Relaxed point defects in In2AlGa3As6 (Pmn21)

Each is one defect in a periodic cell, named by the atoms that it adds and removes. Nearby atoms may have rearranged, and its site needn't be the most stable one. Unless it was free, the lattice is the bulk crystal's, which may come from another functional.

One As vacancy (Al4As23Ga12In8, charge -3), loosely relaxed in r2SCAN+rVV10:
47
Lattice="0 7.0911 -6.7193 0 7.0911 6.7193 12.23 0 0" pbc="T T T"
As 6.061 7.977 -4.307
As 10.294 7.735 -4.055
As 1.939 7.938 -4.146
In 8.041 6.542 -3.351
Al 0.088 6.551 -3.351
In 4.045 6.574 -3.435
Ga 10.243 10.104 -3.357
Ga 6.075 10.298 -3.296
Ga 2.075 10.359 -3.309
As 6.055 2.952 -0.875
As 2.099 3.132 -0.879
As 10.185 3.113 -0.878
As 0.044 6.427 -0.902
As 4.199 6.566 -0.87
As 10.188 10.211 -0.869
As 6.157 10.003 -0.799
As 2.018 10.16 -0.812
As 8.021 6.446 -0.716
In 2.167 0.613 -0.061
Al 6.031 0.607 -0.04
In 10.189 0.64 0.032
Ga 8.086 4.088 0.013
Ga 0.026 4.152 0.008
In 10.195 7.727 0.001
Ga 4.12 11.237 0.034
Ga 8.106 11.228 0.035
Ga 0.022 11.277 0.026
Ga 4.116 4.319 0.126
In 2.075 7.728 0.145
Al 6.106 7.726 0.108
As 8.219 4.033 2.491
As 12.176 4.218 2.497
As 5.812 7.538 2.525
As 4.053 11.13 2.507
As 8.082 11.108 2.512
As 0.054 11.293 2.514
As 10.314 7.827 2.631
As 2.204 7.531 2.742
In 4.12 4.88 2.775
Al 0.052 6.545 3.336
In 8.099 6.544 3.312
Ga 6.043 9.893 3.353
Ga 2.027 9.955 3.364
Ga 10.222 10.171 3.36
As 4.218 6.353 5.725
As 0.012 6.442 5.807
As 8.038 6.472 5.981

One As vacancy (Al4As23Ga12In8, charge +1), relaxed in r2SCAN+rVV10:
47
Lattice="0 7.0911 -6.7193 0 7.0911 6.7193 12.23 0 0" pbc="T T T"
In 2.118 7.611 -6.194
As 6.047 7.766 -4.289
As 10.342 7.753 -4.127
In 3.717 6.615 -3.637
Al 12.189 6.364 -3.392
Ga 6.154 10.007 -3.371
Ga 10.233 10.077 -3.351
In 8.13 6.448 -3.35
Ga 2.065 10.445 -3.314
As 0.049 6.399 -0.97
As 4.157 6.432 -0.957
As 6.125 2.925 -0.904
As 10.198 3.088 -0.893
As 6.125 10.006 -0.895
As 2.061 10.16 -0.905
As 10.188 10.17 -0.89
As 2.062 2.924 -0.763
As 8.052 6.431 -0.732
Ga 4.102 4.122 -0.093
Al 6.076 7.69 -0.061
Al 6.129 0.625 -0.008
In 10.188 0.607 -0.036
Ga 0.046 4.136 -0.048
Ga 8.123 4.096 -0.019
In 2.099 7.686 -0.003
In 10.212 7.704 -0.002
Ga 4.141 11.173 0.006
Ga 8.116 11.191 -0.012
Ga 12.226 11.233 -0.024
As 4.145 4.033 2.405
As 6.073 7.8 2.398
As 8.177 4.003 2.455
As 12.22 4.186 2.455
As 4.023 11.12 2.479
As 8.165 11.086 2.452
As 0.046 11.18 2.467
As 1.933 7.722 2.598
As 10.336 7.736 2.626
In 8.14 6.488 3.325
Ga 6.097 10.07 3.341
Al 0.037 6.496 3.444
In 4.061 6.498 3.424
Ga 2.03 9.996 3.435
Ga 10.226 10.075 3.364
As 0.106 6.434 5.917
As 4.175 6.427 6.04
As 8.037 6.422 5.952

One As vacancy (Al4As23Ga12In8, charge -1), relaxed in r2SCAN+rVV10:
47
Lattice="0 7.0911 -6.7193 0 7.0911 6.7193 12.23 0 0" pbc="T T T"
As 6.097 7.765 -4.309
As 0.116 4.399 -4.151
As 10.331 7.789 -4.084
In 3.709 6.64 -3.799
In 8.154 6.45 -3.361
Ga 6.008 10.043 -3.437
Ga 10.144 10.14 -3.385
Al 0.281 6.941 -3.309
Ga 1.555 9.517 -3.272
As 4.122 6.431 -0.988
As 6.104 2.93 -0.9
As 10.2 3.108 -0.885
As 0.088 6.424 -0.911
As 6.132 9.983 -0.933
As 2.033 10.169 -0.866
As 10.213 10.208 -0.881
As 2.037 2.941 -0.787
As 8.08 6.442 -0.735
Al 6.066 7.667 -0.104
Al 6.19 0.616 -0.031
In 10.265 0.631 0.009
Ga 4.059 4.115 -0.025
Ga 8.113 4.105 -0.02
Ga 0.025 4.152 0.019
In 10.252 7.732 0.006
Ga 4.143 11.124 -0.002
Ga 8.121 11.186 -0.023
In 2.111 7.739 0.091
Ga 0.038 11.273 0.077
In 2.308 0.467 0.347
As 6.029 7.741 2.363
As 3.822 3.777 2.451
As 8.075 4.061 2.455
As 12.175 4.183 2.499
As 4.053 11.107 2.475
As 8.171 11.07 2.457
As 10.394 7.821 2.643
As 1.958 7.742 2.684
In 4.033 6.285 3.322
In 8.169 6.562 3.304
Ga 6.085 10.017 3.334
Al 0.049 6.477 3.447
Ga 2.007 10.082 3.427
Ga 10.315 10.2 3.365
As 4.332 6.34 5.907
As 0.153 6.444 5.913
As 8.122 6.442 5.944

One As vacancy (Al4As23Ga12In8, charge +2, atomic moments summing to 0.4 μB), relaxed in r2SCAN+rVV10:
47
Lattice="0 7.0911 -6.7193 0 7.0911 6.7193 12.23 0 0" pbc="T T T"
As 6.072 7.783 -4.282
As 10.349 7.765 -4.113
In 3.921 6.498 -3.465
Al 12.102 6.322 -3.303
In 8.148 6.448 -3.342
Ga 6.167 10.017 -3.346
Ga 10.223 10.08 -3.329
Ga 2.045 10.487 -3.272
As 6.124 2.933 -0.893
As 10.181 3.094 -0.894
As 0.032 6.409 -0.908
As 6.137 10.006 -0.88
As 2.046 10.157 -0.879
As 10.171 10.17 -0.878
As 2.058 3.079 -0.838
As 4.183 6.444 -0.83
As 8.049 6.424 -0.733
In 2.101 0.56 -0.192
Al 6.147 0.647 0.005
In 10.155 0.641 -0.007
Ga 4.137 4.128 -0.049
Ga 8.118 4.104 -0.002
Ga 12.225 4.14 -0.031
In 2.088 7.686 0.036
Al 6.118 7.707 -0.026
In 10.18 7.714 0.006
Ga 4.136 11.13 0.012
Ga 8.115 11.202 0.003
Ga 12.214 11.202 -0.005
As 4.134 3.992 2.429
As 6.107 7.808 2.419
As 8.179 4.01 2.466
As 12.205 4.167 2.455
As 4.036 11.081 2.468
As 8.165 11.096 2.459
As 0.028 11.191 2.468
As 1.937 7.718 2.644
As 10.317 7.753 2.62
In 4.104 6.473 3.378
In 8.157 6.485 3.353
Al 12.225 6.479 3.387
Ga 2.014 10.028 3.392
Ga 6.12 10.063 3.358
Ga 10.214 10.074 3.366
As 12.2 6.372 5.848
As 4.264 6.37 6.014
As 8.037 6.428 5.973

One As vacancy (Al4As23Ga12In8, charge -2, atomic moments summing to 0.6 μB), relaxed in r2SCAN+rVV10:
47
Lattice="0 7.0911 -6.7193 0 7.0911 6.7193 12.23 0 0" pbc="T T T"
As 6.059 7.984 -4.286
As 1.963 7.929 -4.165
As 10.294 7.731 -4.058
Al 0.088 6.553 -3.367
In 4.056 6.553 -3.401
Ga 2.055 10.345 -3.395
In 8.042 6.534 -3.345
Ga 10.251 10.088 -3.348
Ga 6.07 10.324 -3.295
As 2.058 3.101 -0.893
As 10.173 3.109 -0.886
As 0.045 6.43 -0.922
As 2.051 10.184 -0.878
As 10.188 10.205 -0.868
As 6.042 2.941 -0.825
As 4.198 6.528 -0.806
As 6.154 9.988 -0.803
As 8.032 6.439 -0.712
In 2.145 0.587 -0.081
Al 6.042 0.593 -0.018
In 10.193 0.646 0.034
Ga 8.091 4.093 0.025
Ga 0.004 4.162 -0.013
In 10.201 7.724 0
Ga 4.142 11.22 0.042
Ga 8.104 11.218 0.044
Ga 0.026 11.278 -0.007
Ga 4.043 4.249 0.119
In 2.065 7.748 0.113
Al 6.124 7.711 0.111
As 8.234 4.03 2.499
As 12.172 4.232 2.471
As 5.858 7.536 2.531
As 4.049 11.123 2.51
As 8.066 11.091 2.522
As 0.048 11.3 2.483
As 10.313 7.834 2.626
As 2.192 7.553 2.714
In 4.185 5.106 2.902
In 8.133 6.529 3.344
Al 0.048 6.557 3.324
Ga 2.012 9.969 3.342
Ga 6.019 9.895 3.39
Ga 10.218 10.173 3.354
As 4.221 6.337 5.736
As 12.229 6.438 5.788
As 8.044 6.463 6.003

One Ga vacancy (Al4As24Ga11In8, charge -3), relaxed in r2SCAN+rVV10:
47
Lattice="0 7.0911 -6.7193 0 7.0911 6.7193 12.23 0 0" pbc="T T T"
As 6.114 7.773 -4.297
As 1.898 7.781 -4.105
As 10.328 7.777 -4.104
Ga 1.881 10.143 -3.353
Ga 6.109 10.052 -3.407
Ga 10.333 10.138 -3.351
Al 0 6.484 -3.251
In 4.033 6.485 -3.348
In 8.191 6.483 -3.341
As 6.114 2.921 -0.881
As 0.003 6.083 -0.85
As 6.113 10.001 -0.904
As 2.033 10.171 -0.869
As 10.188 10.165 -0.865
As 1.869 3.229 -0.835
As 10.361 3.231 -0.835
As 4.171 6.422 -0.725
As 8.057 6.418 -0.717
Ga 4.034 4.027 -0.076
Ga 8.194 4.023 -0.071
In 10.325 7.644 -0.066
In 1.905 7.652 -0.067
Al 6.117 0.601 -0.034
In 2.044 0.765 -0.033
In 10.183 0.766 -0.031
Al 6.115 7.689 -0.015
Ga 4.104 11.188 -0.009
Ga 8.122 11.185 -0.002
Ga 12.226 11.269 0.045
As 12.22 4.182 2.309
As 4.03 3.982 2.439
As 8.186 3.984 2.443
As 6.11 7.781 2.437
As 4.054 11.094 2.462
As 8.169 11.094 2.469
As 12.226 11.256 2.52
As 1.875 7.746 2.596
As 10.346 7.745 2.594
In 4.024 6.46 3.329
In 8.197 6.46 3.331
Al 12.226 6.37 3.392
Ga 6.111 10.046 3.352
Ga 10.216 10.049 3.459
Ga 2.012 10.05 3.461
As 12.228 6.434 5.844
As 4.165 6.433 5.965
As 8.067 6.43 5.968

One Ga vacancy (Al4As24Ga11In8, charge -2, atomic moments summing to 0.6 μB), relaxed in r2SCAN+rVV10:
47
Lattice="0 7.0911 -6.7193 0 7.0911 6.7193 12.23 0 0" pbc="T T T"
As 6.115 7.782 -4.301
As 1.903 7.795 -4.09
As 10.323 7.789 -4.09
In 4.045 6.489 -3.357
In 8.181 6.485 -3.354
Ga 6.108 10.055 -3.405
Ga 1.879 10.162 -3.353
Al 0.001 6.46 -3.328
Ga 10.331 10.157 -3.35
As 6.116 2.902 -0.886
As 0.003 6.101 -0.907
As 6.111 10.02 -0.904
As 2.019 10.134 -0.87
As 10.203 10.131 -0.868
As 1.871 3.267 -0.847
As 10.366 3.268 -0.843
As 4.195 6.417 -0.734
As 8.036 6.413 -0.73
Ga 4.053 4.031 -0.063
Ga 8.179 4.028 -0.061
Al 6.116 0.58 -0.034
In 2.015 0.771 -0.014
In 10.21 0.769 -0.012
In 1.957 7.609 -0.019
In 10.275 7.602 -0.021
Al 6.117 7.708 -0.004
Ga 4.087 11.181 -0.006
Ga 8.136 11.178 -0.001
Ga 12.227 11.242 0.033
As 12.218 4.19 2.295
As 4.028 3.984 2.446
As 8.186 3.985 2.449
As 6.112 7.781 2.44
As 4.054 11.098 2.462
As 8.164 11.097 2.467
As 12.225 11.237 2.493
As 1.879 7.743 2.622
As 10.343 7.747 2.618
In 4.035 6.459 3.337
In 8.19 6.458 3.338
Al 12.224 6.37 3.396
Ga 6.109 10.044 3.351
Ga 2.012 10.069 3.443
Ga 10.211 10.069 3.445
As 12.228 6.423 5.843
As 4.136 6.444 5.97
As 8.093 6.44 5.972

One Al vacancy (Al3As24Ga12In8, charge -3), loosely relaxed in r2SCAN+rVV10:
47
Lattice="0 7.0911 -6.7193 0 7.0911 6.7193 12.23 0 0" pbc="T T T"
As 6.119 7.8 -4.28
As 1.913 7.754 -4.101
As 10.322 7.752 -4.102
In 4.054 6.479 -3.352
In 8.182 6.472 -3.352
Ga 1.901 10.114 -3.397
Ga 6.115 10.078 -3.379
Ga 10.327 10.11 -3.396
Al 0.004 6.463 -3.318
As 6.112 2.925 -0.895
As 2.045 3.058 -0.904
As 10.181 3.059 -0.902
As 0.001 6.384 -0.893
As 6.106 10.008 -0.887
As 2.019 10.175 -0.893
As 10.2 10.168 -0.893
As 4.16 6.444 -0.728
As 8.067 6.441 -0.727
In 1.927 0.558 -0.019
Al 6.117 0.607 -0.012
In 10.297 0.553 -0.022
Ga 4.091 4.092 0.006
Ga 8.134 4.09 0.006
Al 6.114 7.695 0.002
Ga 4.092 11.205 -0.031
Ga 8.126 11.196 -0.031
Ga 12.223 11.377 0
Ga 0.001 4.112 0.071
In 2.011 7.746 0.143
In 10.216 7.736 0.142
As 6.118 7.749 2.448
As 4.042 4.037 2.484
As 8.187 4.034 2.486
As 12.229 4.363 2.527
As 4.06 11.1 2.457
As 8.165 11.098 2.454
As 12.227 11.273 2.499
As 1.604 7.648 2.73
As 10.63 7.65 2.726
In 3.919 6.571 3.316
In 8.316 6.566 3.311
Ga 1.997 9.978 3.312
Ga 6.113 10.024 3.316
Ga 10.23 9.977 3.313
As 0 6.38 5.504
As 8.054 6.441 5.96
As 4.172 6.451 5.965

One Al vacancy (Al3As24Ga12In8, charge -2, atomic moments summing to 0.6 μB), loosely relaxed in r2SCAN+rVV10:
47
Lattice="0 7.0911 -6.7193 0 7.0911 6.7193 12.23 0 0" pbc="T T T"
As 6.12 7.801 -4.278
As 1.902 7.771 -4.112
As 10.335 7.774 -4.116
In 4.049 6.494 -3.356
In 8.189 6.489 -3.356
Ga 1.951 10.136 -3.373
Ga 6.114 10.075 -3.367
Ga 10.275 10.136 -3.373
Al 0.002 6.479 -3.314
As 6.113 2.923 -0.896
As 2.042 3.049 -0.895
As 10.183 3.052 -0.896
As -0.001 6.393 -0.898
As 6.108 10.006 -0.883
As 2.022 10.171 -0.882
As 10.2 10.166 -0.885
As 4.161 6.439 -0.736
As 8.07 6.439 -0.736
In 1.923 0.535 -0.028
In 10.301 0.533 -0.032
Al 6.118 0.605 -0.008
Ga 0.001 4.121 0.048
Ga 4.096 4.087 0.002
Ga 8.129 4.085 0.001
Al 6.116 7.688 -0.001
Ga 4.096 11.199 -0.024
Ga 8.123 11.192 -0.025
Ga 12.225 11.362 0.001
In 2.022 7.726 0.139
In 10.208 7.721 0.146
As 6.12 7.77 2.443
As 4.061 4.049 2.479
As 8.166 4.047 2.479
As 0.002 4.322 2.513
As 4.042 11.1 2.46
As 8.172 11.102 2.458
As 12.221 11.268 2.494
As 1.62 7.632 2.724
As 10.629 7.628 2.727
In 3.942 6.58 3.324
In 8.296 6.578 3.319
Ga 1.986 9.993 3.33
Ga 6.109 10.043 3.32
Ga 10.225 9.981 3.325
As -0.001 6.366 5.47
As 4.174 6.447 5.968
As 8.053 6.438 5.963

One In vacancy (Al4As24Ga12In7, charge -3), loosely relaxed in r2SCAN+rVV10:
47
Lattice="0 7.0911 -6.7193 0 7.0911 6.7193 12.23 0 0" pbc="T T T"
As 1.889 7.782 -4.46
As 6.078 7.762 -4.285
As 10.306 7.746 -4.109
Al 0.098 6.543 -3.393
In 3.908 6.536 -3.406
In 8.147 6.484 -3.361
Ga 1.984 9.951 -3.367
Ga 6.081 10.027 -3.394
Ga 10.245 10.083 -3.377
As 6.091 2.904 -0.866
As 10.207 3.067 -0.872
As 0.035 6.388 -0.937
As 6.104 10.007 -0.891
As 2.052 10.165 -0.884
As 10.211 10.192 -0.891
As 2.039 2.791 -0.794
As 4.174 6.417 -0.772
As 8.047 6.432 -0.727
In 10.328 0.534 -0.055
Ga 0.029 11.377 -0.053
Al 6.007 0.545 -0.034
Ga 0.113 4.111 -0.026
Ga 3.997 4.065 -0.033
Ga 8.117 4.067 -0.016
In 2.057 7.727 0.043
Al 6.087 7.695 0.002
In 10.229 7.709 0.012
Ga 8.116 11.189 -0.025
Ga 4.116 11.299 -0.038
As 4.033 4.031 2.478
As 8.153 4.007 2.468
As 0.015 4.19 2.493
As 6.064 7.773 2.451
As 4.054 11.119 2.467
As 8.159 11.09 2.469
As 0.008 11.29 2.474
As 10.33 7.741 2.644
As 1.911 7.77 2.635
In 8.144 6.486 3.362
Ga 6.086 10.044 3.363
Ga 10.255 10.095 3.368
Al 0.027 6.462 3.5
In 4.026 6.462 3.524
Ga 1.999 10.108 3.468
As 0.353 6.567 5.919
As 8.044 6.446 5.992
As 3.896 6.563 6.126

One In vacancy (Al4As24Ga12In7, charge -2, atomic moments summing to 0.6 μB), loosely relaxed in r2SCAN+rVV10:
47
Lattice="0 7.0911 -6.7193 0 7.0911 6.7193 12.23 0 0" pbc="T T T"
As 1.89 7.79 -4.468
As 6.087 7.761 -4.284
As 10.3 7.752 -4.105
In 8.148 6.483 -3.357
Al 0.092 6.561 -3.396
In 3.913 6.554 -3.409
Ga 1.978 9.965 -3.365
Ga 6.088 10.024 -3.386
Ga 10.234 10.09 -3.371
As 6.111 2.884 -0.875
As 10.181 3.058 -0.875
As 0.054 6.381 -0.944
As 6.089 9.997 -0.889
As 2.059 10.169 -0.886
As 10.232 10.199 -0.887
As 2.02 2.904 -0.846
As 4.157 6.383 -0.779
As 8.052 6.434 -0.727
Al 6.023 0.525 -0.028
In 10.318 0.523 -0.045
Ga 4.059 4.024 0.01
Ga 0.038 4.107 0.006
Ga 8.111 4.074 -0.001
In 2.067 7.715 0.038
Al 6.079 7.671 0.001
In 10.238 7.699 0.006
Ga 8.116 11.163 -0.029
Ga 4.115 11.295 -0.032
Ga 0.048 11.351 -0.019
As 6.067 7.778 2.445
As 4.039 4.027 2.498
As 8.148 4.015 2.475
As 0.005 4.197 2.508
As 4.056 11.133 2.47
As 8.156 11.097 2.462
As 0.001 11.295 2.49
As 1.927 7.749 2.619
As 10.327 7.75 2.633
In 8.145 6.496 3.36
Ga 1.997 10.088 3.404
Ga 6.09 10.051 3.355
Ga 10.235 10.1 3.368
Al 0.021 6.487 3.492
In 4.049 6.47 3.525
As 0.353 6.566 5.916
As 8.052 6.425 5.987
As 3.889 6.58 6.122

One interstitial As atom (Al4As25Ga12In8, charge +1), loosely relaxed in r2SCAN+rVV10:
49
Lattice="0 7.0911 -6.7193 0 7.0911 6.7193 12.23 0 0" pbc="T T T"
As 6.166 7.758 -4.255
As 10.344 7.718 -4.165
As 2.042 7.659 -4.129
Al 0.055 6.5 -3.441
Ga 2.368 9.912 -3.361
In 4.162 6.388 -3.325
In 8.204 6.466 -3.339
Ga 6.285 9.95 -3.267
Ga 10.196 9.968 -3.326
As 10.042 2.998 -1.003
As 0.02 6.528 -1.027
As 6.129 2.86 -0.896
As 2.086 10.132 -0.924
As 10.177 10.167 -0.894
As 6.142 9.967 -0.827
As 2.008 3.125 -0.712
As 4.24 6.39 -0.711
As 8.072 6.38 -0.729
Ga 11.904 4.297 -0.274
Ga 0.026 11.196 -0.067
In 2.071 0.586 -0.006
Al 6.159 0.59 0.031
In 10.206 0.556 -0.046
Ga 8.077 4.063 0.024
Al 6.162 7.668 0.026
In 10.177 7.713 0
Ga 4.124 11.156 0.023
Ga 8.113 11.193 -0.01
Ga 4.228 4.08 0.062
In 2.111 7.677 0.051
As 1.542 4.429 1.692
As 11.398 4.591 2.168
As 8.103 11.151 2.437
As 0.006 11.281 2.435
As 4.379 3.99 2.54
As 8.196 3.968 2.484
As 6.163 7.751 2.451
As 4.096 11.036 2.498
As 10.268 7.888 2.598
As 1.982 7.734 2.69
In 8.211 6.446 3.347
Ga 10.166 10.183 3.265
In 4.162 6.439 3.431
Al 12.16 6.632 3.351
Ga 6.148 9.984 3.356
Ga 1.977 10.119 3.381
As 0.036 6.362 5.763
As 4.229 6.4 6.033
As 8.051 6.401 5.953

One interstitial As atom (Al4As25Ga12In8, charge +3), loosely relaxed in r2SCAN+rVV10:
49
Lattice="0 7.0911 -6.7193 0 7.0911 6.7193 12.23 0 0" pbc="T T T"
As 6.12 7.738 -4.244
As 1.954 7.78 -4.05
As 10.272 7.744 -4.044
In 4.071 6.432 -3.359
In 8.144 6.41 -3.332
Al -0.001 6.501 -3.327
Ga 6.115 9.972 -3.345
Ga 1.923 10.079 -3.278
Ga 10.307 10.052 -3.279
As 1.969 3.028 -0.903
As 10.282 3.019 -0.895
As 12.227 6.388 -0.901
As 6.109 10.12 -0.9
As 6.119 2.916 -0.839
As 2.046 10.172 -0.845
As 10.177 10.178 -0.847
As 4.199 6.41 -0.698
As 8.04 6.399 -0.675
Al 6.118 7.853 -0.1
Al 6.12 0.596 0.044
Ga 3.994 3.996 -0.044
Ga 8.26 3.978 -0.043
Ga 0.012 4.163 0.028
In 2.028 7.707 0.037
In 10.21 7.715 0.036
Ga 0.007 11.239 0.029
Ga 4.095 11.204 0.015
Ga 8.124 11.205 0.013
In 2.023 0.599 0.056
In 10.211 0.583 0.063
As 6.121 5.46 1.287
As 6.128 7.735 2.414
As 4.089 4.018 2.465
As 8.144 4.005 2.464
As 0.005 4.176 2.493
As 8.183 11.039 2.477
As 4.038 11.051 2.478
As 12.228 11.297 2.49
As 1.887 7.767 2.627
As 10.369 7.775 2.629
Al 0.01 6.461 3.411
Ga 1.949 10.08 3.365
Ga 10.279 10.084 3.37
Ga 6.109 10.206 3.436
In 3.969 6.528 3.478
In 8.288 6.519 3.466
As 0.007 6.373 5.835
As 8.05 6.437 6.041
As 4.183 6.439 6.051

One interstitial As atom (Al4As25Ga12In8, charge -1), loosely relaxed in r2SCAN+rVV10:
49
Lattice="0 7.0911 -6.7193 0 7.0911 6.7193 12.23 0 0" pbc="T T T"
As 6.157 7.792 -4.286
As 10.332 7.747 -4.168
As 1.994 7.75 -4.157
Al 0.049 6.534 -3.412
In 4.125 6.478 -3.339
In 8.194 6.482 -3.349
Ga 2.202 10.004 -3.293
Ga 6.157 10.011 -3.319
Ga 10.112 10.003 -3.312
As 2.084 3.082 -0.952
As 0.04 6.425 -0.996
As 6.145 2.884 -0.897
As 10.211 3.074 -0.948
As 6.155 9.964 -0.862
As 2.108 10.116 -0.857
As 10.2 10.118 -0.87
As 4.232 6.382 -0.723
As 8.083 6.382 -0.73
In 2.086 0.611 -0.072
In 10.23 0.599 -0.081
Ga 0.031 4.178 -0.057
Al 6.157 0.59 -0.012
Ga 4.142 4.047 0.025
Ga 8.147 4.047 0.016
Al 6.16 7.664 0.014
Ga 0.04 11.206 -0.041
Ga 4.168 11.177 -0.007
Ga 8.144 11.177 -0.009
In 2.084 7.647 0.062
In 10.226 7.653 0.058
As 1.324 4.673 2.116
As 11.005 4.69 2.132
As 6.17 7.773 2.443
As 0.043 11.346 2.441
As 4.234 4.007 2.496
As 8.078 4.003 2.486
As 4.168 11.143 2.453
As 8.148 11.147 2.453
As 1.96 7.909 2.662
As 10.378 7.914 2.658
Al 0.059 6.49 3.322
In 4.076 6.494 3.336
In 8.267 6.489 3.327
Ga 2.078 10.21 3.311
Ga 10.242 10.213 3.312
Ga 6.158 10.014 3.353
As 0.048 6.342 5.745
As 8.073 6.397 5.947
As 4.24 6.398 5.956

One interstitial As atom (Al4As25Ga12In8, charge -3), loosely relaxed in r2SCAN+rVV10:
49
Lattice="0 7.0911 -6.7193 0 7.0911 6.7193 12.23 0 0" pbc="T T T"
As 6.345 7.48 -4.275
As 10.342 7.707 -4.066
As 1.781 7.769 -4.004
In 4.009 6.531 -3.571
Al 12.213 6.368 -3.332
Ga 10.227 10.046 -3.346
In 8.34 6.269 -3.236
Ga 6.16 9.681 -3.221
Ga 2.116 10.501 -3.191
As 4.207 6.695 -1.001
As 6.118 2.921 -0.942
As 2.08 3.12 -0.851
As 12.181 6.355 -0.886
As 10.217 10.152 -0.868
As 10.16 3.035 -0.842
As 6.128 10.005 -0.786
As 2.023 10.136 -0.777
As 8.018 6.374 -0.638
Ga 4.178 4.383 -0.261
Al 6.109 0.641 0.032
In 10.174 0.555 0.03
Ga 12.215 4.107 0.021
In 2.024 7.665 0.04
Ga 8.145 11.193 0.004
In 2.071 0.646 0.129
Ga 8.06 4.035 0.111
Al 6.108 7.724 0.132
In 10.16 7.695 0.073
Ga 0.016 11.243 0.05
Ga 4.087 11.205 0.083
As 5.05 4.876 1.893
As 4.074 2.668 2.287
As 12.198 4.126 2.497
As 5.876 7.743 2.542
As 8.257 10.991 2.469
As 4.113 11.068 2.531
As 12.173 11.186 2.536
As 8.111 3.883 2.583
As 1.858 7.813 2.639
As 10.225 7.609 2.682
In 7.961 6.421 3.323
Ga 6.217 9.951 3.316
Al 12.222 6.432 3.361
Ga 10.244 9.918 3.408
Ga 2.007 10.11 3.397
In 3.31 5.846 3.582
As 0.031 6.392 5.814
As 4.19 6.438 6.018
As 8.02 6.416 5.953

One interstitial As atom (Al4As25Ga12In8, charge +2, atomic moments summing to 0.6 μB), loosely relaxed in r2SCAN+rVV10:
49
Lattice="0 7.0911 -6.7193 0 7.0911 6.7193 12.23 0 0" pbc="T T T"
As 6.114 7.73 -4.285
As 1.932 7.754 -4.093
As 10.29 7.754 -4.094
In 4.051 6.452 -3.352
In 8.172 6.447 -3.345
Al 12.226 6.485 -3.349
Ga 6.1 9.934 -3.313
Ga 1.878 10.045 -3.292
Ga 10.361 10.044 -3.278
As 10.224 3.049 -0.908
As 2.019 3.054 -0.902
As 0.01 6.376 -0.923
As 6.113 10.017 -0.863
As 2.032 10.179 -0.858
As 10.196 10.177 -0.851
As 6.111 2.944 -0.823
As 4.182 6.422 -0.739
As 8.069 6.416 -0.732
In 2.032 0.616 0.02
Al 6.121 0.62 -0.001
In 10.215 0.61 0.019
Ga 0.005 4.136 -0.018
Ga 4.045 4.087 -0.018
Ga 8.194 4.07 -0.039
In 2.042 7.706 -0.02
Al 6.126 7.702 -0.032
In 10.211 7.699 -0.022
Ga 0.005 11.25 0.026
Ga 4.111 11.176 -0.004
Ga 8.113 11.172 -0.002
As 6.148 5.408 1.841
As 8.212 3.946 2.476
As 4.001 3.964 2.495
As -0.001 4.19 2.458
As 6.119 7.846 2.458
As 4.038 11.075 2.464
As 8.183 11.072 2.466
As 12.222 11.285 2.486
As 1.879 7.784 2.587
As 10.369 7.782 2.588
Al 0.012 6.467 3.384
Ga 1.966 10.089 3.365
Ga 10.259 10.089 3.363
In 3.93 6.52 3.48
In 8.317 6.527 3.479
Ga 6.109 10.235 3.46
As 0.01 6.381 5.807
As 4.192 6.423 6.04
As 8.049 6.42 6.039

One interstitial Ga atom (Al4As24Ga13In8, charge +3), loosely relaxed in r2SCAN+rVV10:
49
Lattice="0 7.0911 -6.7193 0 7.0911 6.7193 12.23 0 0" pbc="T T T"
As 6.173 7.834 -4.287
As 10.331 7.802 -4.113
As 1.971 7.761 -4.043
In 4.204 6.42 -3.372
In 8.103 6.378 -3.368
Al 0.014 6.435 -3.308
Ga 2.103 10.131 -3.271
Ga 6.145 10.069 -3.347
Ga 10.156 10.157 -3.29
As 6.156 2.955 -0.896
As 2.097 3.135 -0.898
As 10.224 3.088 -0.887
As 0.024 6.495 -0.888
As 6.137 10.014 -0.894
As 10.205 10.223 -0.853
As 4.201 6.44 -0.759
As 8.093 6.442 -0.764
As 2.081 10.212 -0.843
In 10.032 0.558 -0.155
In 2.141 0.605 -0.138
Ga 0.042 4.242 -0.083
Al 6.126 0.693 0.012
Ga 4.171 4.122 -0.003
Ga 8.142 4.125 -0.009
Al 6.132 7.721 -0.032
In 2.106 7.753 0.031
In 10.182 7.77 0.017
Ga 0.031 11.249 0.02
Ga 4.163 11.184 0.014
Ga 8.114 11.157 0.019
Ga 0.028 1.808 1.399
As 8.154 4.033 2.442
As 6.138 7.801 2.4
As 4.109 4.018 2.455
As 0.015 4.145 2.51
As 8.2 11.045 2.471
As 4.105 11.08 2.464
As 0.028 11.259 2.486
As 10.317 7.742 2.62
As 1.976 7.783 2.631
In 4.113 6.476 3.343
In 8.159 6.477 3.327
Al 0.048 6.556 3.367
Ga 6.136 10.017 3.36
Ga 2.037 10.11 3.355
Ga 10.288 10.069 3.359
As 12.224 6.399 5.802
As 7.921 6.362 5.935
As 4.286 6.409 5.963

One interstitial Ga atom (Al4As24Ga13In8, charge +2, atomic moments summing to 0.6 μB), loosely relaxed in r2SCAN+rVV10:
49
Lattice="0 7.0911 -6.7193 0 7.0911 6.7193 12.23 0 0" pbc="T T T"
As 6.156 7.822 -4.293
As 1.989 7.766 -4.081
As 10.3 7.773 -4.097
Ga 6.143 10.058 -3.351
In 4.187 6.425 -3.346
In 8.105 6.408 -3.337
Al 0.028 6.45 -3.34
Ga 2.091 10.139 -3.299
Ga 10.18 10.143 -3.301
As 6.142 2.937 -0.894
As 2.096 3.117 -0.897
As 10.198 3.102 -0.893
As 0.026 6.475 -0.915
As 6.141 10 -0.89
As 2.078 10.209 -0.856
As 10.205 10.211 -0.857
As 4.207 6.439 -0.74
As 8.075 6.438 -0.737
In 2.195 0.594 -0.114
In 10.053 0.575 -0.113
Ga 0.033 4.23 -0.063
Al 6.136 0.659 0.001
Ga 4.163 4.116 -0.006
Ga 8.127 4.113 -0.007
In 2.091 7.747 0.02
Al 6.138 7.716 -0.014
In 10.192 7.75 0.013
Ga 4.166 11.175 0.007
Ga 8.117 11.166 0.01
Ga 0.03 11.259 0.009
Ga 0.022 1.812 1.362
As 6.14 7.806 2.415
As 4.114 4.023 2.454
As 8.161 4.026 2.451
As 0.019 4.199 2.513
As 4.095 11.084 2.464
As 8.19 11.077 2.467
As 0.026 11.261 2.48
As 1.964 7.773 2.627
As 10.319 7.762 2.62
In 4.109 6.481 3.332
In 8.169 6.481 3.325
Al 0.03 6.559 3.396
Ga 6.137 10.03 3.356
Ga 2.027 10.097 3.353
Ga 10.266 10.086 3.353
As 0.017 6.429 5.831
As 4.295 6.388 5.943
As 7.963 6.372 5.934
